Relaxed crystal structures

CsYMo2O8 (P-3m1), relaxed in r2SCAN:
{"group": "P-3m1", "cell": {"a": 6.007, "c": 8.195}, "sites": [["Cs", "1a", 0, 0, 0], ["Y", "1b", 0, 0, 0.5], ["Mo", "2d", "1/3", "2/3", 0.2641], ["O", "2d", "1/3", "2/3", 0.054], ["O", "6i", 0.1712, 0.8288, 0.3335]]}

YHf2NbO8 (C2), relaxed in r2SCAN:
{"group": "I2", "cell": {"a": 5.144, "b": 10.762, "c": 5.083, "beta": 92.62}, "sites": [["Y", "2a", 0, 0.6215, 0], ["Nb", "2a", 0, 0.138, 0], ["Hf", "2b", 0.5, 0.3778, 0], ["Hf", "2b", 0.5, 0.8661, 0], ["O", "4c", 0.7936, 0.4616, 0.2208], ["O", "4c", 0.6935, 0.5317, 0.7236], ["O", "4c", 0.7254, 0.7204, 0.2704], ["O", "4c", 0.7297, 0.2852, 0.7358]]}

YHf2NbO8 (P1), relaxed in r2SCAN:
{"group": "P1", "cell": {"a": 5.16, "b": 5.208, "c": 5.334, "alpha": 88.85, "beta": 98.54, "gamma": 90.56}, "sites": [["Y", "1a", 0.276, 0.04, 0.208], ["Hf", "1a", 0.7261, 0.5375, 0.2806], ["Nb", "1a", 0.7358, 0.9558, 0.781], ["Hf", "1a", 0.2878, 0.4652, 0.7039], ["O", "1a", 0.08, 0.3768, 0.343], ["O", "1a", 0.8941, 0.8501, 0.1344], ["O", "1a", 0.9449, 0.7, 0.6564], ["O", "1a", 0.0451, 0.1805, 0.8215], ["O", "1a", 0.4777, 0.7463, 0.4856], ["O", "1a", 0.5569, 0.2778, 0.009], ["O", "1a", 0.5659, 0.2374, 0.5346], ["O", "1a", 0.4509, 0.7538, 0.9519]]}

Y2HfWO8 (C2), relaxed in r2SCAN:
{"group": "I2", "cell": {"a": 5.324, "b": 10.972, "c": 5.102, "beta": 95.42}, "sites": [["Y", "2a", 0, 0.6215, 0], ["W", "2a", 0, 0.156, 0], ["Y", "2b", 0.5, 0.3841, 0], ["Hf", "2b", 0.5, 0.8622, 0], ["O", "4c", 0.833, 0.469, 0.229], ["O", "4c", 0.6577, 0.5468, 0.7207], ["O", "4c", 0.73, 0.7202, 0.2852], ["O", "4c", 0.7476, 0.2812, 0.7254]]}

Y2HfWO8 (I-4), relaxed in r2SCAN:
{"group": "I-4", "cell": {"a": 5.221, "c": 10.921}, "sites": [["W", "2a", 0, 0, 0], ["Hf", "2c", 0, 0.5, 0.25], ["Y", "2b", 0, 0, 0.5], ["Y", "2d", 0, 0.5, 0.75], ["O", "8g", 0.225, 0.1821, 0.0895], ["O", "8g", 0.7331, 0.3122, 0.1551]]}

YHf2NbO8 (Cm), relaxed in r2SCAN:
{"group": "Cm", "cell": {"a": 7.583, "b": 6.949, "c": 5.361, "beta": 93.81}, "sites": [["Y", "2a", 0, 0, 0], ["Hf", "4b", 0.2276, 0.2562, 0.497], ["Nb", "2a", 0.4984, 0, 0.9392], ["O", "2a", 0.2248, 0, 0.3181], ["O", "2a", 0.2586, 0, 0.8024], ["O", "2a", 0.7263, 0, 0.788], ["O", "2a", 0.8082, 0, 0.3245], ["O", "4b", 0.0286, 0.2977, 0.1717], ["O", "4b", 0.4882, 0.2469, 0.6691]]}

YHf2NbO8 (Cm), relaxed in r2SCAN:
{"group": "Cm", "cell": {"a": 7.528, "b": 6.964, "c": 6.759, "beta": 127.33}, "sites": [["Y", "2a", 0, 0, 0], ["Hf", "4b", 0.9786, 0.2458, 0.4987], ["Nb", "2a", 0.476, 0, 0.947], ["O", "2a", 0.3843, 0, 0.3164], ["O", "2a", 0.1631, 0, 0.8007], ["O", "2a", 0.622, 0, 0.7943], ["O", "2a", 0.9699, 0, 0.3273], ["O", "4b", 0.1133, 0.2964, 0.1727], ["O", "4b", 0.3247, 0.2637, 0.6698]]}

YHfNbO6 (Pc), relaxed in r2SCAN:
{"group": "Pc", "cell": {"a": 8.161, "b": 5.433, "c": 5.187, "beta": 110.68}, "sites": [["Nb", "2a", 0, 0.3001, 0.25], ["Hf", "2a", 0.3491, 0.7663, 0.4354], ["Y", "2a", 0.6609, 0.252, 0.6249], ["O", "2a", 0.1765, 0.1279, 0.5237], ["O", "2a", 0.1329, 0.3758, 0.0009], ["O", "2a", 0.4766, 0.4783, 0.7798], ["O", "2a", 0.4891, 0.9719, 0.7668], ["O", "2a", 0.8346, 0.0793, 0.0518], ["O", "2a", 0.845, 0.4363, 0.4347]]}

YHfNbO6 (Pc), relaxed in r2SCAN:
{"group": "Pc", "cell": {"a": 8.002, "b": 5.316, "c": 5.296, "beta": 103.97}, "sites": [["Nb", "2a", 0, 0.3005, 0.25], ["Hf", "2a", 0.3631, 0.774, 0.5919], ["Y", "2a", 0.6658, 0.2555, 0.698], ["O", "2a", 0.1938, 0.1001, 0.3875], ["O", "2a", 0.1294, 0.3983, 0.9879], ["O", "2a", 0.4724, 0.5024, 0.3847], ["O", "2a", 0.5024, 0.0031, 0.8815], ["O", "2a", 0.8399, 0.0702, 0.0856], ["O", "2a", 0.8428, 0.439, 0.4645]]}

LiYW2O8 (P2), relaxed in r2SCAN:
{"group": "P2", "cell": {"a": 4.992, "b": 5.942, "c": 4.988, "beta": 90.59}, "sites": [["W", "1a", 0, 0.178, 0], ["W", "1b", 0, 0.8265, 0.5], ["Y", "1c", 0.5, 0.6619, 0], ["Li", "1d", 0.5, 0.2449, 0.5], ["O", "2e", 0.2096, 0.896, 0.1917], ["O", "2e", 0.2021, 0.0935, 0.697], ["O", "2e", 0.2445, 0.3621, 0.144], ["O", "2e", 0.2395, 0.6338, 0.6359]]}

YHfNbO6 (P-1), relaxed in r2SCAN:
{"group": "P-1", "cell": {"a": 7.87, "b": 6.664, "c": 5.288, "alpha": 65.88, "beta": 69.91, "gamma": 61.61}, "sites": [["Nb", "2i", 0.8749, 0.3254, 0.6219], ["Y", "2i", 0.249, 0.2504, 1.037], ["Hf", "2i", 0.6226, 0.1768, 0.3149], ["O", "2i", 0.1276, 0.0972, 0.5066], ["O", "2i", 0.7933, 0.0976, -0.0628], ["O", "2i", 0.4845, 0.0591, 0.7189], ["O", "2i", 1.014, 0.4336, 0.762], ["O", "2i", 0.7225, 0.399, 0.3498], ["O", "2i", 0.3585, 0.423, 0.2093]]}

YHfSbO6 (P-1), relaxed in r2SCAN:
{"group": "P-1", "cell": {"a": 7.856, "b": 6.72, "c": 5.352, "alpha": 64.73, "beta": 69.07, "gamma": 61.18}, "sites": [["Sb", "2i", 0.8721, 0.3391, 0.6116], ["Y", "2i", 0.2561, 0.2416, 0.0377], ["Hf", "2i", 0.6315, 0.171, 0.313], ["O", "2i", 0.1262, 0.1013, 0.4979], ["O", "2i", 0.7899, 0.1014, 0.9346], ["O", "2i", 0.4862, 0.0554, 0.7189], ["O", "2i", 0.0227, 0.4282, 0.7567], ["O", "2i", 0.7234, 0.3974, 0.342], ["O", "2i", 0.3573, 0.4219, 0.2196]]}

YHf2SbO8 (P1), relaxed in PBEsol:
{"group": "P1", "cell": {"a": 5.209, "b": 5.417, "c": 5.15, "alpha": 89.01, "beta": 94.31, "gamma": 96.42}, "sites": [["Sb", "1a", 0.25, 0.33, 0.5], ["Y", "1a", 0.7637, 0.2256, 0.0083], ["Hf", "1a", 0.24, 0.7833, -0.054], ["Hf", "1a", 0.7806, 0.732, 0.4582], ["O", "1a", 0.5481, 0.4024, 0.2946], ["O", "1a", 0.9918, 0.4605, 0.7144], ["O", "1a", 0.4657, 0.6175, 0.7014], ["O", "1a", 0.0483, 0.5592, 0.2342], ["O", "1a", 0.0474, 0.0548, 0.3015], ["O", "1a", 0.3962, 0.114, 0.7652], ["O", "1a", 0.913, 0.9159, 0.7896], ["O", "1a", 0.5437, 0.8926, 0.2015]]}

YHfSbO6 (P-1), relaxed in PBEsol:
{"group": "P-1", "cell": {"a": 7.871, "b": 6.687, "c": 5.334, "alpha": 64.44, "beta": 69.06, "gamma": 61.16}, "sites": [["Sb", "2i", 0.8735, 0.3365, 0.6121], ["Y", "2i", 0.257, 0.2415, 0.0372], ["Hf", "2i", 0.6299, 0.1737, 0.3105], ["O", "2i", 0.1287, 0.098, 0.497], ["O", "2i", 0.7912, 0.0952, 0.9376], ["O", "2i", 0.4866, 0.055, 0.7187], ["O", "2i", 0.0225, 0.4282, 0.7595], ["O", "2i", 0.7216, 0.4006, 0.341], ["O", "2i", 0.3569, 0.4256, 0.2127]]}

YSbO4 (P2/c), relaxed in PBEsol:
{"group": "P2/a", "cell": {"a": 5.326, "b": 5.506, "c": 5.139, "beta": 97.35}, "sites": [["Y", "2e", 0.25, 0.7848, 0], ["Sb", "2f", 0.25, 0.32, 0.5], ["O", "4g", 0.5164, 0.4299, 0.2732], ["O", "4g", 0.1007, 0.0899, 0.2447]]}

YHf2SbO8 (P1), relaxed in PBEsol:
{"group": "P1", "cell": {"a": 5.183, "b": 5.076, "c": 5.516, "alpha": 90.25, "beta": 94.95, "gamma": 89.09}, "sites": [["Y", "1a", 0.276, 0.04, 0.208], ["Hf", "1a", 0.7454, 0.5331, 0.2881], ["Sb", "1a", 0.7469, 1.0122, 0.806], ["Hf", "1a", 0.2729, 0.4899, 0.6924], ["O", "1a", 0.0502, 0.3161, 0.4032], ["O", "1a", 0.9015, 0.8256, 0.1064], ["O", "1a", 0.9206, 0.7438, 0.6117], ["O", "1a", 0.0452, 0.2454, 0.8796], ["O", "1a", 0.4175, 0.6847, 0.3978], ["O", "1a", 0.5566, 0.2978, 0.0117], ["O", "1a", 0.5564, 0.224, 0.5404], ["O", "1a", 0.4365, 0.8077, 0.8779]]}

YHf2SbO8 (P1), relaxed in r2SCAN:
{"group": "P1", "cell": {"a": 5.22, "b": 5.433, "c": 5.158, "alpha": 88.91, "beta": 94.38, "gamma": 96.25}, "sites": [["Sb", "1a", 0.25, 0.33, 0.5], ["Y", "1a", 0.763, 0.2251, 0.0079], ["Hf", "1a", 0.2413, 0.7825, 0.9465], ["Hf", "1a", 0.7801, 0.7302, 0.4598], ["O", "1a", 0.5468, 0.4005, 0.2966], ["O", "1a", 0.9929, 0.4572, 0.7134], ["O", "1a", 0.4646, 0.6147, 0.7019], ["O", "1a", 0.0511, 0.5601, 0.2361], ["O", "1a", 0.0484, 0.0576, 0.3042], ["O", "1a", 0.3944, 0.1135, 0.7638], ["O", "1a", 0.9126, 0.9126, 0.7908], ["O", "1a", 0.5443, 0.8905, 0.2021]]}
